Relaxed surfaces of ZnPbF6 (R-3)

Miller indices refer to the conventional cell with roughly a = 5.2 Å, c = 14.2 Å. A slab's termination, or an adsorbate's site, needn't be the most stable one. Unless it was free, the lattice is the bulk crystal's, which may come from another functional.

A (01-12) slab (18 F, 3 Pb and 3 Zn atoms), relaxed in r2SCAN+rVV10:
24
Lattice="5.0498 0 0 0 5.604 0 0 0 25.7028" pbc="T T F"
F 1.815 2.575 7.187
F 4.306 1.691 8.541
F 3.574 4.578 8.466
Pb 2.575 2.796 9.005
Zn 5.044 0.02 9.228
F 1.656 0.996 9.638
F 0.913 3.949 9.603
F 4.188 0.269 10.993
F 3.26 3.051 10.955
F 0.905 2.303 12.263
F 1.668 5.038 12.266
Pb 0 0.527 12.851
Zn 2.525 3.329 12.851
F 3.382 1.619 13.437
F 4.145 4.354 13.44
F 0.862 0.784 14.71
F 1.79 3.607 14.748
F 3.394 0.058 16.065
F 4.137 2.709 16.1
Zn 0.006 1.034 16.475
Pb 2.474 3.862 16.698
F 1.476 2.079 17.237
F 0.743 4.967 17.162
F 3.235 4.083 18.516

A (11-26) slab (42 F, 7 Pb and 7 Zn atoms), relaxed in r2SCAN+rVV10:
56
Lattice="7.5435 0 0 -3.3804 8.0668 0 0 0 27.841" pbc="T T F"
F -0.102 4.579 7.135
F 0.925 1.644 7.26
F 2.613 3.73 8.224
Pb 0.507 3.193 8.429
F 5.969 2.623 8.748
Zn 4.329 3.519 8.925
F 4.986 5.317 9.02
F 3.768 8.018 9.04
F 0.287 4.755 9.88
F 1.099 2.12 10.145
F -0.95 7.348 10.125
Pb 4.563 6.83 10.414
Zn 0.781 6.528 10.518
F 2.645 5.928 10.624
F 3.823 3.044 10.739
F 4.85 0.348 10.786
F 6.431 2.64 11.866
F 5.214 5.525 11.906
F 0.084 0.138 11.955
Zn 0.785 1.999 12.09
Pb 4.568 1.81 12.251
F 1.496 3.828 12.431
F 2.603 1.192 12.496
F 0.413 6.497 12.467
F 4.241 3.388 13.571
F 5.278 0.557 13.735
F 3.099 5.968 13.668
Pb 1.174 5.234 13.921
Zn 4.946 5.234 13.921
F 0.451 1.844 14.106
F -0.751 4.499 14.173
F -1.893 7.079 14.27
F 3.125 1.208 15.345
F 1.935 3.97 15.374
F 0.852 6.64 15.41
Pb 1.161 0.591 15.59
Zn 4.944 0.402 15.751
F 5.644 2.262 15.886
F 4.677 4.942 15.935
F 3.46 7.827 15.975
F 0.878 2.052 17.055
F -1.475 7.423 17.102
F -0.297 4.539 17.217
Zn 1.567 3.94 17.323
Pb 5.328 3.638 17.427
F 4.63 0.281 17.696
F 3.298 3.119 17.716
F 2.061 5.712 17.961
F 6.124 2.45 18.801
F 4.906 5.151 18.821
Zn -1.981 6.949 18.916
F 3.922 7.845 19.093
Pb 1.842 7.275 19.412
F -0.264 6.737 19.617
F 4.803 0.756 20.581
F 2.45 5.889 20.706

A (01-15) slab (60 F, 10 Pb and 10 Zn atoms), relaxed in r2SCAN+rVV10:
80
Lattice="9.0777 0 0 -2.8091 9.701 0 0 0 26.4217" pbc="T T F"
F 0.893 7.161 6.74
F 1.54 1.897 7.507
F 0.207 4.408 7.619
F 4.722 0.33 7.896
F 3.285 5.275 7.851
F -1.198 8.815 7.855
Pb 1.918 3.771 8.376
Pb 0.775 8.296 8.356
F 3.76 2.874 8.72
F 2.685 7.733 8.91
Zn 1.166 0.624 9.013
F 6.66 5.377 9.016
F 8.295 0.516 9.084
Zn 4.785 1.452 9.579
F 3.052 0.25 9.713
Zn 3.57 6.179 9.674
F 6.338 2.615 9.87
F 5.068 7.512 9.907
F 1.314 2.37 10.044
F 1.845 5.103 9.96
F 0.024 7.28 10.024
F 5.797 0.051 10.649
F 4.481 4.81 10.727
Pb 6.561 4.509 10.806
F -1.95 9.115 10.886
Pb 4.988 9.314 10.913
F -0.476 4.123 10.978
F 4.119 2.056 11.415
F 2.949 6.961 11.496
F 8.245 1.453 11.766
F 6.872 6.374 11.754
Zn 0.676 2.831 11.921
Zn -0.754 7.685 11.871
F 0.705 8.994 12.212
F 2.198 4.058 12.333
F 6.241 3.679 12.684
F 0.384 6.291 12.763
F 4.929 8.458 12.77
F 1.736 1.447 12.919
Pb 3.785 1.096 13.211
Pb 2.38 5.946 13.211
F 5.833 0.745 13.503
F -0.168 3.435 13.652
F 4.377 5.602 13.659
F -1.481 8.214 13.737
F 2.563 7.835 14.089
F 4.056 2.899 14.21
Zn 4.085 9.062 14.5
Zn 5.515 4.208 14.55
F 8.402 0.738 14.655
F 6.966 5.519 14.668
F 1.811 4.932 14.926
F 3.451 0.136 15.007
F 5.236 7.77 15.443
Pb -0.227 2.579 15.509
F 6.71 2.778 15.536
Pb -1.801 7.384 15.615
F 0.279 7.083 15.695
F 1.773 2.14 15.773
F 4.737 4.613 16.397
F 3.447 9.522 16.378
F -0.307 4.381 16.515
F 2.915 6.79 16.461
F -1.577 9.278 16.552
F 4.518 1.941 16.709
Zn 1.19 5.714 16.748
Zn 2.785 0.74 16.842
F 8.353 1.676 17.337
Zn 6.404 1.567 17.409
F 7.178 6.515 17.405
F 2.076 4.16 17.511
F 1 9.019 17.702
Pb 2.842 8.122 18.046
Pb 3.985 3.597 18.066
F 2.848 1.862 18.525
F 5.959 3.078 18.566
F 1.476 6.618 18.571
F 4.554 7.485 18.803
F 6.029 0.295 18.914
F 3.867 4.732 19.682

A (2-1-16) slab (42 F, 7 Pb and 7 Zn atoms), relaxed in r2SCAN+rVV10:
56
Lattice="7.5435 0 0 -3.3804 8.0668 0 0 0 28.9217" pbc="T T F"
F 5.046 3.439 7.116
F -0.141 3.251 8.848
F 0.958 0.514 8.951
Pb 5.329 3.856 9.032
F -1.627 5.772 9.048
F 3.218 4.377 9.162
F 4.716 1.877 9.508
Zn 1.516 3.717 9.582
F -0.163 7.809 10.73
F 1.96 2.343 10.838
F 0.846 5.118 10.766
Pb 1.209 0.359 10.913
Zn 4.909 0.674 11.032
F 5.536 3.919 11.142
F 6.783 1.125 11.154
F 4.521 6.571 11.318
F 4.139 1.797 12.446
F 3.032 4.495 12.444
F 1.878 7.237 12.359
Zn 4.94 5.121 12.604
Pb 1.166 5.333 12.82
F 1.437 0.665 12.962
F -0.807 5.969 12.955
F 0.457 3.397 13.147
F 6.48 1.201 14.15
F 5.258 3.834 14.115
F 4.197 6.342 14.085
Zn 0.783 1.909 14.461
Pb 4.555 1.909 14.461
F 2.629 2.616 14.772
F 1.532 5.542 14.836
F 0.47 8.05 14.807
F 1.109 0.421 15.775
F 0.128 3.152 15.96
F -1.008 5.915 15.966
Pb 4.563 6.551 16.102
Zn 0.788 6.763 16.318
F 4.97 2.02 16.476
F 2.696 7.389 16.477
F 3.85 4.647 16.563
F 1.207 5.312 17.604
F 2.326 2.692 17.767
F 0.192 7.965 17.78
Zn 4.2 3.143 17.889
Pb 0.357 3.458 18.009
F -0.395 1.474 18.084
F -1.652 4.075 18.192
F -2.661 6.766 18.156
Zn 0.05 0.1 19.339
F 4.393 1.941 19.414
F 2.511 7.507 19.76
F -0.188 6.112 19.874
Pb 0.4 8.028 19.889
F 0.607 3.303 19.971
F 1.706 0.566 20.074
F 4.063 0.378 21.805

A (0001) slab (36 F, 6 Pb and 6 Zn atoms), relaxed in r2SCAN+rVV10:
48
Lattice="5.0498 0 0 0 8.7465 0 0 0 28.7777" pbc="T T F"
F 1.49 5.806 8.328
F 4.091 1.348 8.478
F 1.534 0.395 8.56
F 1.043 3.209 8.556
F 4.17 7.15 8.568
F 3.58 3.987 8.756
Pb 4.948 5.406 9.441
Pb 2.437 2.058 9.454
Zn 4.962 8.649 9.587
F 3.269 0.142 10.685
F 0.837 7.19 10.659
F 0.78 1.516 10.796
F 3.452 5.859 10.842
F 0.806 4.278 10.951
F 3.319 2.884 11.112
Zn 2.501 7.321 11.834
Zn 0.011 2.879 12.12
F 1.805 5.847 13.101
F 4.09 7.436 13.093
F 1.605 8.664 13.057
F 4.251 4.315 13.248
F 4.209 1.526 13.278
F 1.623 2.864 13.27
Pb 0 0 14.389
Pb 2.525 4.373 14.389
F 0.799 4.432 15.53
F 3.427 5.883 15.508
F 0.841 7.22 15.5
F 3.445 0.082 15.721
F 0.96 1.31 15.685
F 3.245 2.899 15.677
Zn 5.038 5.867 16.658
Zn 2.549 1.425 16.943
F 1.731 5.862 17.666
F 4.244 4.468 17.826
F 1.598 2.888 17.935
F 4.269 7.23 17.981
F 4.212 1.557 18.119
F 1.78 8.604 18.092
Zn 0.088 0.098 19.191
Pb 0.101 3.34 19.337
Pb 2.613 6.688 19.324
F 1.47 4.76 20.022
F 0.879 1.596 20.209
F 4.006 5.538 20.222
F 3.516 8.351 20.217
F 0.959 7.398 20.3
F 3.56 2.94 20.45

A (01-12) slab (30 F, 5 Pb and 5 Zn atoms), relaxed in r2SCAN+rVV10 with the first 14 atoms held:
40
Lattice="5.0498 0 0 0 5.604 0 0 0 33.1724" pbc="T T F"
F 3.364 1.597 13.426
F 4.149 4.353 13.439
F 1.739 3.597 14.68
F 0.785 0.786 14.758
F 3.426 0.03 15.998
F 4.211 2.785 16.012
Zn 0 1.054 16.586
Pb 2.525 3.856 16.586
F 1.624 2.077 17.174
F 0.839 4.926 17.16
F 4.264 1.322 18.414
F 3.31 4.114 18.493
F 1.686 0.51 19.747
F 0.901 3.359 19.733
F 1.827 2.586 7.165
F 4.32 1.691 8.537
F 3.594 4.574 8.457
Pb 2.585 2.795 8.984
Zn 0.002 0.02 9.235
F 1.674 0.992 9.617
F 0.931 3.949 9.6
F 3.274 3.049 10.936
F 4.205 0.262 11.002
F 0.901 2.297 12.253
F 1.673 5.049 12.265
Zn 2.536 3.323 12.81
Pb 0.005 0.527 12.87
Pb 5.045 1.58 20.303
Zn 2.514 4.388 20.362
F 3.377 2.663 20.907
F 4.148 5.414 20.919
F 0.845 1.845 22.171
F 1.776 4.663 22.236
F 3.376 1.115 23.556
F 4.118 3.762 23.572
Zn 5.048 2.087 23.937
Pb 2.465 4.916 24.188
F 0.73 0.416 24.636
F 1.456 3.137 24.715
F 3.223 5.125 26.008
